Relaxed crystal structures

CsCu2VSe4 (Ama2), relaxed in r2SCAN+rVV10:
{"group": "Ama2", "cell": {"a": 7.658, "b": 19.322, "c": 5.592}, "sites": [["Cs", "4b", 0.25, 0.1854, 0], ["Cu", "4a", 0, 0, 0.2605], ["Cu", "4b", 0.25, 0.3972, 0.2452], ["V", "4b", 0.25, 0.3966, 0.7463], ["Se", "4b", 0.25, 0.3004, 0.5087], ["Se", "4b", 0.25, 0.496, 0.5035], ["Se", "8c", 0.0027, 0.395, 0.9847]]}

Cs8Cu16V7MoSe32 (P1), relaxed in r2SCAN+rVV10:
{"group": "P1", "cell": {"a": 12.361, "b": 12.795, "c": 12.932, "alpha": 116.42, "beta": 74.6, "gamma": 114.81}, "sites": [["Cs", "1a", 0.2638, 0.4069, 0.5138], ["Cs", "1a", 0.9625, 0.0923, 0.7575], ["Cs", "1a", 0.5147, 0.906, 0.7653], ["Cs", "1a", 0.2125, 0.5935, 1.0082], ["Cs", "1a", 0.7641, 0.4064, 0.0147], ["Cs", "1a", 0.4635, 0.0924, 0.2566], ["Cs", "1a", 0.0115, 0.904, 0.2612], ["Cs", "1a", 0.7141, 0.5936, 0.5067], ["Cu", "1a", 0.0542, 0.1303, 0.0769], ["Cu", "1a", 0.8044, 0.1294, 0.3258], ["Cu", "1a", 0.467, 0.4236, 0.7519], ["Cu", "1a", 0.8843, 0.3204, 0.6428], ["Cu", "1a", 0.3041, 0.63, 0.3265], ["Cu", "1a", 0.0539, 0.629, 0.5758], ["Cu", "1a", 0.7162, 0.9238, 1.0013], ["Cu", "1a", 0.1339, 0.8202, 0.8934], ["Cu", "1a", 0.5569, 0.1308, 0.5753], ["Cu", "1a", 0.3033, 0.1292, 0.8285], ["Cu", "1a", 0.9664, 0.4238, 0.2515], ["Cu", "1a", 0.3835, 0.3204, 0.1437], ["Cu", "1a", 0.8042, 0.6301, 0.8257], ["Cu", "1a", 0.5532, 0.6292, 0.076], ["Cu", "1a", 0.2157, 0.9242, 0.5013], ["Cu", "1a", 0.6341, 0.8204, 0.3932], ["Mo", "1a", 0.3393, 0.1755, 0.6258], ["V", "1a", 0.7607, 0.0704, 0.5179], ["V", "1a", 0.5909, 0.6744, 0.8768], ["V", "1a", 0.0097, 0.5707, 0.7682], ["V", "1a", 0.841, 0.1745, 0.1267], ["V", "1a", 0.2594, 0.0703, 0.0195], ["V", "1a", 0.091, 0.6744, 0.3769], ["V", "1a", 0.5096, 0.5708, 0.2685], ["Se", "1a", 0.1942, 0.099, 0.4961], ["Se", "1a", 0.0306, 0.4042, 0.7738], ["Se", "1a", 0.3616, 0.0005, 0.6332], ["Se", "1a", 0.8677, 0.4989, 0.6394], ["Se", "1a", 0.5289, 0.2998, 0.5601], ["Se", "1a", 0.6979, 0.1884, 0.7031], ["Se", "1a", 0.2765, 0.2992, 0.816], ["Se", "1a", 0.9444, 0.1895, 0.4553], ["Se", "1a", 0.4515, 0.6037, 0.7529], ["Se", "1a", 0.2798, 0.9033, 0.0246], ["Se", "1a", 0.6122, 0.5036, 0.8843], ["Se", "1a", 0.1174, 0.9989, 0.8906], ["Se", "1a", 0.7724, 0.7946, 0.8108], ["Se", "1a", 0.9469, 0.6886, 0.953], ["Se", "1a", 0.5264, 0.7943, 0.0589], ["Se", "1a", 0.1938, 0.6897, 0.7057], ["Se", "1a", 0.7019, 0.1044, 1.0029], ["Se", "1a", 0.5304, 0.4044, 0.2741], ["Se", "1a", 0.8615, 0.0032, 0.1336], ["Se", "1a", 0.3673, 0.4989, 0.1399], ["Se", "1a", 0.0229, 0.2947, 0.0611], ["Se", "1a", 0.197, 0.1887, 0.2042], ["Se", "1a", 0.7767, 0.2943, 0.309], ["Se", "1a", 0.4436, 0.1888, 0.9566], ["Se", "1a", 0.9518, 0.6042, 0.253], ["Se", "1a", 0.7815, 0.9037, 0.5229], ["Se", "1a", 0.1116, 0.5031, 0.3837], ["Se", "1a", 0.6184, 0.999, 0.3893], ["Se", "1a", 0.2727, 0.7946, 0.3111], ["Se", "1a", 0.4473, 0.6892, 0.4535], ["Se", "1a", 0.0264, 0.7941, 0.5592], ["Se", "1a", 0.6933, 0.6894, 0.2054]]}

Cs8Cu16V7WSe32 (P1), relaxed in r2SCAN+rVV10:
{"group": "P1", "cell": {"a": 12.923, "b": 12.809, "c": 12.357, "alpha": 114.83, "beta": 74.65, "gamma": 116.38}, "sites": [["Cs", "1a", 0.2638, 0.4069, 0.5138], ["Cs", "1a", 1.0047, 0.088, 0.7212], ["Cs", "1a", 0.5143, 0.903, 0.7732], ["Cs", "1a", 0.2566, 0.5917, 0.9683], ["Cs", "1a", 0.7647, 0.4032, 0.0175], ["Cs", "1a", 0.5101, 0.0898, 0.2074], ["Cs", "1a", 0.0147, 0.9027, 0.2605], ["Cs", "1a", 0.7609, 0.5942, 0.465], ["Cu", "1a", 0.0775, 0.1296, 0.06], ["Cu", "1a", 0.8268, 0.1288, 0.3068], ["Cu", "1a", 0.5039, 0.4214, 0.7195], ["Cu", "1a", 0.8939, 0.3178, 0.6359], ["Cu", "1a", 0.3271, 0.6279, 0.3072], ["Cu", "1a", 0.0772, 0.6279, 0.5568], ["Cu", "1a", 0.7522, 0.9215, 0.9691], ["Cu", "1a", 0.1446, 0.8171, 0.8881], ["Cu", "1a", 0.5772, 0.1251, 0.5557], ["Cu", "1a", 0.3313, 0.1265, 0.8079], ["Cu", "1a", 1.0016, 0.4226, 0.2193], ["Cu", "1a", 0.3945, 0.3189, 0.1386], ["Cu", "1a", 0.8268, 0.626, 0.8057], ["Cu", "1a", 0.5765, 0.6277, 0.0578], ["Cu", "1a", 0.2529, 0.9212, 0.47], ["Cu", "1a", 0.6443, 0.8188, 0.3868], ["W", "1a", 0.3789, 0.1719, 0.5945], ["V", "1a", 0.7697, 0.0684, 0.5119], ["V", "1a", 0.6275, 0.6714, 0.8439], ["V", "1a", 0.0194, 0.5677, 0.7617], ["V", "1a", 0.8778, 0.1729, 0.0939], ["V", "1a", 0.2702, 0.0667, 0.0175], ["V", "1a", 0.1276, 0.6731, 0.3442], ["V", "1a", 0.5195, 0.5693, 0.2639], ["Se", "1a", 0.2516, 0.1006, 0.4523], ["Se", "1a", 0.0257, 0.4008, 0.7814], ["Se", "1a", 0.3852, -0.0035, 0.6151], ["Se", "1a", 0.8904, 0.4961, 0.6191], ["Se", "1a", 0.5658, 0.2944, 0.5287], ["Se", "1a", 0.7067, 0.1864, 0.6965], ["Se", "1a", 0.3143, 0.2935, 0.7825], ["Se", "1a", 0.9541, 0.1862, 0.4494], ["Se", "1a", 0.5028, 0.5996, 0.7038], ["Se", "1a", 0.2741, 0.8945, 0.0348], ["Se", "1a", 0.6354, 0.5011, 0.8657], ["Se", "1a", 0.1418, 0.9971, 0.8722], ["Se", "1a", 0.8093, 0.7911, 0.7796], ["Se", "1a", 0.9563, 0.6855, 0.9454], ["Se", "1a", 0.5618, 0.7917, 0.025], ["Se", "1a", 0.204, 0.6867, 0.7002], ["Se", "1a", 0.7546, 0.1019, 0.9534], ["Se", "1a", 0.5253, 0.4039, 0.2859], ["Se", "1a", 0.8851, 0.0023, 0.1145], ["Se", "1a", 0.3905, 0.4966, 0.1217], ["Se", "1a", 0.0605, 0.2928, 0.0307], ["Se", "1a", 0.207, 0.1898, 0.2024], ["Se", "1a", 0.8112, 0.2933, 0.2756], ["Se", "1a", 0.4584, 0.187, 0.9532], ["Se", "1a", 1.0038, 0.6033, 0.2052], ["Se", "1a", 0.7756, 0.9026, 0.5328], ["Se", "1a", 0.1345, 0.502, 0.3641], ["Se", "1a", 0.6407, 0.9964, 0.369], ["Se", "1a", 0.3102, 0.7928, 0.2797], ["Se", "1a", 0.4568, 0.6891, 0.4478], ["Se", "1a", 0.0622, 0.7935, 0.5268], ["Se", "1a", 0.7044, 0.6868, 0.2005]]}

Cs8Cu16PdV7Se32 (P1), relaxed in r2SCAN+rVV10:
{"group": "P1", "cell": {"a": 12.315, "b": 12.808, "c": 12.898, "alpha": 116.27, "beta": 74.31, "gamma": 114.64}, "sites": [["Cs", "1a", 0.2638, 0.4069, 0.5138], ["Cs", "1a", 0.9651, 0.0973, 0.751], ["Cs", "1a", 0.5127, 0.9113, 0.7606], ["Cs", "1a", 0.2104, 0.5978, 1.0032], ["Cs", "1a", 0.7619, 0.4105, 0.0102], ["Cs", "1a", 0.4563, 0.0971, 0.2586], ["Cs", "1a", 0.0081, 0.9053, 0.2556], ["Cs", "1a", 0.7084, 0.5968, 0.5044], ["Cu", "1a", 0.052, 0.1337, 0.0719], ["Cu", "1a", 0.8001, 0.1324, 0.323], ["Cu", "1a", 0.4681, 0.4337, 0.7517], ["Cu", "1a", 0.8798, 0.3238, 0.64], ["Cu", "1a", 0.3007, 0.6315, 0.3223], ["Cu", "1a", 0.0509, 0.6308, 0.5716], ["Cu", "1a", 0.7142, 0.9307, 0.9992], ["Cu", "1a", 0.133, 0.8244, 0.8881], ["Cu", "1a", 0.5488, 0.1369, 0.5737], ["Cu", "1a", 0.303, 0.1362, 0.8202], ["Cu", "1a", 0.9629, 0.4259, 0.2481], ["Cu", "1a", 0.3824, 0.3239, 0.1378], ["Cu", "1a", 0.8039, 0.6382, 0.8229], ["Cu", "1a", 0.5513, 0.6368, 0.0748], ["Cu", "1a", 0.2067, 0.9263, 0.4923], ["Cu", "1a", 0.6297, 0.824, 0.3909], ["Pd", "1a", 0.3258, 0.1727, 0.6178], ["V", "1a", 0.7554, 0.0739, 0.5159], ["V", "1a", 0.5905, 0.684, 0.876], ["V", "1a", 0.0069, 0.5742, 0.7648], ["V", "1a", 0.838, 0.179, 0.1239], ["V", "1a", 0.2586, 0.0743, 0.0131], ["V", "1a", 0.0867, 0.6745, 0.3721], ["V", "1a", 0.5073, 0.5738, 0.2643], ["Se", "1a", 0.1841, 0.0986, 0.4857], ["Se", "1a", 0.0263, 0.4074, 0.7708], ["Se", "1a", 0.3544, -0.0037, 0.6258], ["Se", "1a", 0.8639, 0.5028, 0.6369], ["Se", "1a", 0.5202, 0.3038, 0.5611], ["Se", "1a", 0.6913, 0.1927, 0.7005], ["Se", "1a", 0.2784, 0.3067, 0.8115], ["Se", "1a", 0.94, 0.1918, 0.4524], ["Se", "1a", 0.4511, 0.6132, 0.7526], ["Se", "1a", 0.2798, 0.9081, 0.0188], ["Se", "1a", 0.6117, 0.5126, 0.8827], ["Se", "1a", 0.1168, 1.0033, 0.8847], ["Se", "1a", 0.7724, 0.8028, 0.8082], ["Se", "1a", 0.9454, 0.6939, 0.95], ["Se", "1a", 0.5242, 0.8022, 0.0587], ["Se", "1a", 0.1916, 0.6917, 0.7003], ["Se", "1a", 0.6987, 0.1104, 1.001], ["Se", "1a", 0.5288, 0.4071, 0.2685], ["Se", "1a", 0.8592, 0.0078, 0.1305], ["Se", "1a", 0.3656, 0.5025, 0.135], ["Se", "1a", 0.0209, 0.2984, 0.057], ["Se", "1a", 0.1953, 0.1917, 0.1984], ["Se", "1a", 0.7728, 0.2978, 0.3075], ["Se", "1a", 0.4426, 0.1932, 0.9489], ["Se", "1a", 0.9474, 0.6054, 0.2488], ["Se", "1a", 0.7767, 0.9077, 0.5212], ["Se", "1a", 0.1084, 0.5039, 0.3796], ["Se", "1a", 0.6131, 1.0028, 0.3879], ["Se", "1a", 0.2687, 0.7948, 0.3056], ["Se", "1a", 0.4429, 0.6905, 0.45], ["Se", "1a", 0.0213, 0.7942, 0.5545], ["Se", "1a", 0.6915, 0.6942, 0.2027]]}

Cs8Cu16PtV7Se32 (P1), relaxed in r2SCAN+rVV10:
{"group": "P1", "cell": {"a": 12.312, "b": 12.781, "c": 12.952, "alpha": 116.26, "beta": 74.32, "gamma": 114.4}, "sites": [["Cs", "1a", 0.2638, 0.4069, 0.5138], ["Cs", "1a", 0.9622, 0.0972, 0.7535], ["Cs", "1a", 0.5118, 0.9126, 0.762], ["Cs", "1a", 0.2084, 0.596, 1.0046], ["Cs", "1a", 0.7613, 0.4106, 0.0109], ["Cs", "1a", 0.4552, 0.0959, 0.2598], ["Cs", "1a", 0.001, 0.9, 0.2498], ["Cs", "1a", 0.7043, 0.5945, 0.5081], ["Cu", "1a", 0.0501, 0.1347, 0.0743], ["Cu", "1a", 0.8004, 0.1331, 0.3245], ["Cu", "1a", 0.4715, 0.4374, 0.7528], ["Cu", "1a", 0.8812, 0.3234, 0.6399], ["Cu", "1a", 0.2978, 0.6307, 0.3233], ["Cu", "1a", 0.0496, 0.6309, 0.5725], ["Cu", "1a", 0.7119, 0.9314, 1.0015], ["Cu", "1a", 0.1324, 0.8236, 0.8896], ["Cu", "1a", 0.5513, 0.1374, 0.5739], ["Cu", "1a", 0.3026, 0.1309, 0.8234], ["Cu", "1a", 0.9598, 0.4257, 0.2505], ["Cu", "1a", 0.38, 0.3234, 0.141], ["Cu", "1a", 0.8035, 0.6387, 0.8241], ["Cu", "1a", 0.5496, 0.6361, 0.0761], ["Cu", "1a", 0.2063, 0.9206, 0.4943], ["Cu", "1a", 0.6287, 0.8237, 0.3925], ["Pt", "1a", 0.2995, 0.1675, 0.6215], ["V", "1a", 0.7565, 0.0735, 0.516], ["V", "1a", 0.5895, 0.685, 0.8789], ["V", "1a", 0.0072, 0.5741, 0.7646], ["V", "1a", 0.8351, 0.1796, 0.1262], ["V", "1a", 0.256, 0.0737, 0.0169], ["V", "1a", 0.0829, 0.6742, 0.3735], ["V", "1a", 0.505, 0.5741, 0.2662], ["Se", "1a", 0.1788, 0.0872, 0.4706], ["Se", "1a", 0.0282, 0.4072, 0.7696], ["Se", "1a", 0.3552, 0.0081, 0.6278], ["Se", "1a", 0.8637, 0.503, 0.6383], ["Se", "1a", 0.5014, 0.2935, 0.5658], ["Se", "1a", 0.6931, 0.1931, 0.7003], ["Se", "1a", 0.2855, 0.3089, 0.8206], ["Se", "1a", 0.9407, 0.1909, 0.4522], ["Se", "1a", 0.4497, 0.6145, 0.7561], ["Se", "1a", 0.2773, 0.9066, 0.0213], ["Se", "1a", 0.6125, 0.5139, 0.8846], ["Se", "1a", 0.1149, 1.0032, 0.8884], ["Se", "1a", 0.7705, 0.8039, 0.8107], ["Se", "1a", 0.945, 0.6923, 0.9495], ["Se", "1a", 0.5225, 0.8026, 0.061], ["Se", "1a", 0.191, 0.6928, 0.7007], ["Se", "1a", 0.6959, 0.1114, 1.004], ["Se", "1a", 0.527, 0.4073, 0.2706], ["Se", "1a", 0.8572, 0.0082, 0.1315], ["Se", "1a", 0.3641, 0.5024, 0.1369], ["Se", "1a", 0.0172, 0.2988, 0.0592], ["Se", "1a", 0.1924, 0.1918, 0.2009], ["Se", "1a", 0.77, 0.298, 0.3098], ["Se", "1a", 0.4408, 0.1919, 0.9535], ["Se", "1a", 0.9431, 0.6053, 0.2519], ["Se", "1a", 0.7765, 0.906, 0.5211], ["Se", "1a", 0.1059, 0.5034, 0.3806], ["Se", "1a", 0.6142, 1.0038, 0.389], ["Se", "1a", 0.2647, 0.7933, 0.3058], ["Se", "1a", 0.4404, 0.6921, 0.4512], ["Se", "1a", 0.0178, 0.7937, 0.5558], ["Se", "1a", 0.6887, 0.693, 0.2041]]}

Cs8Cu16AuV7Se32 (P1), relaxed in r2SCAN+rVV10:
{"group": "P1", "cell": {"a": 12.949, "b": 12.836, "c": 12.347, "alpha": 114.87, "beta": 74.1, "gamma": 116.43}, "sites": [["Cs", "1a", 0.2638, 0.4069, 0.5138], ["Cs", "1a", 1.018, 0.0957, 0.7126], ["Cs", "1a", 0.5158, 0.9083, 0.7644], ["Cs", "1a", 0.2613, 0.595, 0.9647], ["Cs", "1a", 0.7672, 0.4069, 0.0168], ["Cs", "1a", 0.5065, 0.0955, 0.226], ["Cs", "1a", 0.0093, 0.8998, 0.2583], ["Cs", "1a", 0.7611, 0.5953, 0.4645], ["Cu", "1a", 0.0793, 0.1293, 0.0554], ["Cu", "1a", 0.8296, 0.1306, 0.3071], ["Cu", "1a", 0.5088, 0.4283, 0.7273], ["Cu", "1a", 0.8972, 0.3213, 0.6367], ["Cu", "1a", 0.3282, 0.6291, 0.3064], ["Cu", "1a", 0.0796, 0.6289, 0.5555], ["Cu", "1a", 0.7556, 0.9268, 0.9689], ["Cu", "1a", 0.1478, 0.8218, 0.8859], ["Cu", "1a", 0.5777, 0.1326, 0.5606], ["Cu", "1a", 0.3314, 0.1355, 0.8041], ["Cu", "1a", 1.004, 0.4225, 0.2173], ["Cu", "1a", 0.3957, 0.3216, 0.1368], ["Cu", "1a", 0.8319, 0.6338, 0.8059], ["Cu", "1a", 0.5793, 0.6353, 0.0597], ["Cu", "1a", 0.2548, 0.9237, 0.4698], ["Cu", "1a", 0.6454, 0.8218, 0.3887], ["Au", "1a", 0.3799, 0.23, 0.5668], ["V", "1a", 0.7736, 0.0713, 0.5134], ["V", "1a", 0.6325, 0.6801, 0.8455], ["V", "1a", 0.022, 0.5717, 0.762], ["V", "1a", 0.88, 0.175, 0.0928], ["V", "1a", 0.2725, 0.0715, 0.012], ["V", "1a", 0.128, 0.6712, 0.3414], ["V", "1a", 0.5206, 0.5718, 0.2627], ["Se", "1a", 0.2309, 0.0826, 0.4381], ["Se", "1a", 0.0274, 0.4059, 0.7831], ["Se", "1a", 0.3861, 0.0085, 0.6125], ["Se", "1a", 0.893, 0.4995, 0.6206], ["Se", "1a", 0.5942, 0.3148, 0.5415], ["Se", "1a", 0.7104, 0.1891, 0.6975], ["Se", "1a", 0.3183, 0.3045, 0.7889], ["Se", "1a", 0.9573, 0.1889, 0.4487], ["Se", "1a", 0.5086, 0.6079, 0.7075], ["Se", "1a", 0.278, 0.9054, 0.0327], ["Se", "1a", 0.6408, 0.5102, 0.8683], ["Se", "1a", 0.1461, 1.0005, 0.8691], ["Se", "1a", 0.8145, 0.7981, 0.7786], ["Se", "1a", 0.9592, 0.6914, 0.946], ["Se", "1a", 0.5651, 0.7993, 0.0275], ["Se", "1a", 0.2068, 0.6896, 0.6979], ["Se", "1a", 0.7566, 0.1063, 0.9548], ["Se", "1a", 0.5256, 0.4058, 0.2836], ["Se", "1a", 0.8867, 0.004, 0.1133], ["Se", "1a", 0.3935, 0.5002, 0.1196], ["Se", "1a", 0.0634, 0.2939, 0.0279], ["Se", "1a", 0.2078, 0.1892, 0.1958], ["Se", "1a", 0.8143, 0.2946, 0.2765], ["Se", "1a", 0.4565, 0.1902, 0.9488], ["Se", "1a", 1.0054, 0.6022, 0.2023], ["Se", "1a", 0.7782, 0.9043, 0.5328], ["Se", "1a", 0.1357, 0.5009, 0.3619], ["Se", "1a", 0.6432, 1.0019, 0.3749], ["Se", "1a", 0.3105, 0.7929, 0.2793], ["Se", "1a", 0.4567, 0.6908, 0.4469], ["Se", "1a", 0.0636, 0.7917, 0.5236], ["Se", "1a", 0.7057, 0.6904, 0.2005]]}

Cs8AgCu16V7Se32 (P1), relaxed in r2SCAN+rVV10:
{"group": "P1", "cell": {"a": 12.287, "b": 12.812, "c": 12.969, "alpha": 116.45, "beta": 74.13, "gamma": 114.58}, "sites": [["Cs", "1a", 0.2638, 0.4069, 0.5138], ["Cs", "1a", 0.9706, 0.0999, 0.7549], ["Cs", "1a", 0.5116, 0.9126, 0.7627], ["Cs", "1a", 0.2081, 0.6002, 1.0113], ["Cs", "1a", 0.7642, 0.4117, 0.0142], ["Cs", "1a", 0.4544, 0.1001, 0.2692], ["Cs", "1a", 0.0052, 0.9021, 0.2548], ["Cs", "1a", 0.7084, 0.5995, 0.5111], ["Cu", "1a", 0.0522, 0.1341, 0.0775], ["Cu", "1a", 0.8006, 0.1327, 0.3278], ["Cu", "1a", 0.4702, 0.4323, 0.7574], ["Cu", "1a", 0.8828, 0.3254, 0.6438], ["Cu", "1a", 0.3012, 0.6329, 0.3286], ["Cu", "1a", 0.0524, 0.6323, 0.5768], ["Cu", "1a", 0.713, 0.9316, 1.005], ["Cu", "1a", 0.1359, 0.8257, 0.8924], ["Cu", "1a", 0.5494, 0.1431, 0.5793], ["Cu", "1a", 0.3048, 0.1401, 0.8263], ["Cu", "1a", 0.9624, 0.4262, 0.2539], ["Cu", "1a", 0.3834, 0.3254, 0.1443], ["Cu", "1a", 0.8052, 0.6401, 0.8279], ["Cu", "1a", 0.5517, 0.6384, 0.0805], ["Cu", "1a", 0.2116, 0.9294, 0.503], ["Cu", "1a", 0.631, 0.8259, 0.3964], ["Ag", "1a", 0.3151, 0.2143, 0.6281], ["V", "1a", 0.7573, 0.0756, 0.5208], ["V", "1a", 0.5897, 0.685, 0.8821], ["V", "1a", 0.0093, 0.5755, 0.7685], ["V", "1a", 0.837, 0.1794, 0.1294], ["V", "1a", 0.2604, 0.0755, 0.0199], ["V", "1a", 0.086, 0.6748, 0.3779], ["V", "1a", 0.5087, 0.5755, 0.2696], ["Se", "1a", 0.1768, 0.0864, 0.479], ["Se", "1a", 0.0302, 0.409, 0.7733], ["Se", "1a", 0.3568, 0.0139, 0.6337], ["Se", "1a", 0.8653, 0.5045, 0.6422], ["Se", "1a", 0.5368, 0.3147, 0.5671], ["Se", "1a", 0.6939, 0.1951, 0.7045], ["Se", "1a", 0.2853, 0.3223, 0.8438], ["Se", "1a", 0.9416, 0.1921, 0.4559], ["Se", "1a", 0.4502, 0.6133, 0.7597], ["Se", "1a", 0.2818, 0.9089, 0.0237], ["Se", "1a", 0.6136, 0.5149, 0.889], ["Se", "1a", 0.1205, 1.0058, 0.8905], ["Se", "1a", 0.7716, 0.8041, 0.8141], ["Se", "1a", 0.9473, 0.6952, 0.9534], ["Se", "1a", 0.523, 0.8031, 0.0646], ["Se", "1a", 0.1939, 0.6933, 0.7041], ["Se", "1a", 0.6976, 0.1116, 1.0076], ["Se", "1a", 0.5314, 0.4092, 0.2729], ["Se", "1a", 0.8585, 0.0077, 0.1348], ["Se", "1a", 0.3664, 0.5041, 0.1415], ["Se", "1a", 0.0207, 0.2987, 0.0634], ["Se", "1a", 0.1955, 0.1926, 0.204], ["Se", "1a", 0.7729, 0.2981, 0.3134], ["Se", "1a", 0.4438, 0.1941, 0.9563], ["Se", "1a", 0.9458, 0.6061, 0.2563], ["Se", "1a", 0.7789, 0.9094, 0.5255], ["Se", "1a", 0.1083, 0.5041, 0.3845], ["Se", "1a", 0.6134, 1.0051, 0.3951], ["Se", "1a", 0.2677, 0.7959, 0.3134], ["Se", "1a", 0.4439, 0.6923, 0.4551], ["Se", "1a", 0.0235, 0.7962, 0.5605], ["Se", "1a", 0.6923, 0.6961, 0.2075]]}

Cs8Cu16ZrV7Se32 (P1), relaxed in r2SCAN+rVV10:
{"group": "P1", "cell": {"a": 12.473, "b": 12.841, "c": 12.873, "alpha": 116.11, "beta": 74.27, "gamma": 114.99}, "sites": [["Cs", "1a", 0.2638, 0.4069, 0.5138], ["Cs", "1a", 0.972, 0.0931, 0.7487], ["Cs", "1a", 0.5136, 0.9086, 0.763], ["Cs", "1a", 0.2204, 0.5935, 0.9999], ["Cs", "1a", 0.7633, 0.4078, 0.0131], ["Cs", "1a", 0.4685, 0.0932, 0.2521], ["Cs", "1a", 0.0069, 0.9001, 0.2561], ["Cs", "1a", 0.7198, 0.5941, 0.5006], ["Cu", "1a", 0.0574, 0.1305, 0.0723], ["Cu", "1a", 0.8063, 0.13, 0.3221], ["Cu", "1a", 0.4769, 0.433, 0.7511], ["Cu", "1a", 0.885, 0.3218, 0.641], ["Cu", "1a", 0.3072, 0.6296, 0.3232], ["Cu", "1a", 0.0578, 0.6291, 0.5717], ["Cu", "1a", 0.7224, 0.9272, 0.9965], ["Cu", "1a", 0.1364, 0.8215, 0.891], ["Cu", "1a", 0.5593, 0.1328, 0.5729], ["Cu", "1a", 0.3077, 0.1322, 0.8246], ["Cu", "1a", 0.9722, 0.4226, 0.2458], ["Cu", "1a", 0.3849, 0.3217, 0.1416], ["Cu", "1a", 0.8097, 0.6346, 0.8231], ["Cu", "1a", 0.5578, 0.634, 0.0746], ["Cu", "1a", 0.2171, 0.9198, 0.491], ["Cu", "1a", 0.6348, 0.8217, 0.3924], ["Zr", "1a", 0.3406, 0.1804, 0.6164], ["V", "1a", 0.7617, 0.0715, 0.5165], ["V", "1a", 0.5989, 0.6802, 0.8735], ["V", "1a", 0.0113, 0.5715, 0.7664], ["V", "1a", 0.8463, 0.1756, 0.1207], ["V", "1a", 0.2611, 0.0712, 0.0177], ["V", "1a", 0.0952, 0.6713, 0.3694], ["V", "1a", 0.511, 0.5715, 0.2671], ["Se", "1a", 0.1909, 0.0899, 0.4755], ["Se", "1a", 0.0281, 0.4048, 0.7737], ["Se", "1a", 0.3633, -0.0022, 0.6285], ["Se", "1a", 0.8717, 0.5013, 0.6375], ["Se", "1a", 0.5468, 0.3099, 0.5572], ["Se", "1a", 0.6988, 0.1894, 0.7006], ["Se", "1a", 0.2845, 0.3097, 0.8225], ["Se", "1a", 0.944, 0.1904, 0.4528], ["Se", "1a", 0.4631, 0.6101, 0.748], ["Se", "1a", 0.279, 0.9045, 0.0243], ["Se", "1a", 0.618, 0.5103, 0.8831], ["Se", "1a", 0.1229, 1.0004, 0.8868], ["Se", "1a", 0.7806, 0.7988, 0.8064], ["Se", "1a", 0.949, 0.69, 0.9507], ["Se", "1a", 0.5329, 0.7987, 0.0556], ["Se", "1a", 0.1949, 0.6897, 0.7032], ["Se", "1a", 0.7105, 0.1066, 0.9952], ["Se", "1a", 0.5289, 0.4048, 0.2736], ["Se", "1a", 0.8644, 0.0046, 0.1297], ["Se", "1a", 0.3727, 0.5011, 0.1368], ["Se", "1a", 0.0285, 0.2943, 0.0555], ["Se", "1a", 0.1975, 0.1895, 0.2011], ["Se", "1a", 0.782, 0.2944, 0.3029], ["Se", "1a", 0.4443, 0.1898, 0.9548], ["Se", "1a", 0.9591, 0.6013, 0.2438], ["Se", "1a", 0.7796, 0.9051, 0.5236], ["Se", "1a", 0.1147, 0.5015, 0.3797], ["Se", "1a", 0.6213, 1.0004, 0.3877], ["Se", "1a", 0.2763, 0.7909, 0.3037], ["Se", "1a", 0.4478, 0.689, 0.4514], ["Se", "1a", 0.0304, 0.7909, 0.5509], ["Se", "1a", 0.6945, 0.6907, 0.2047]]}
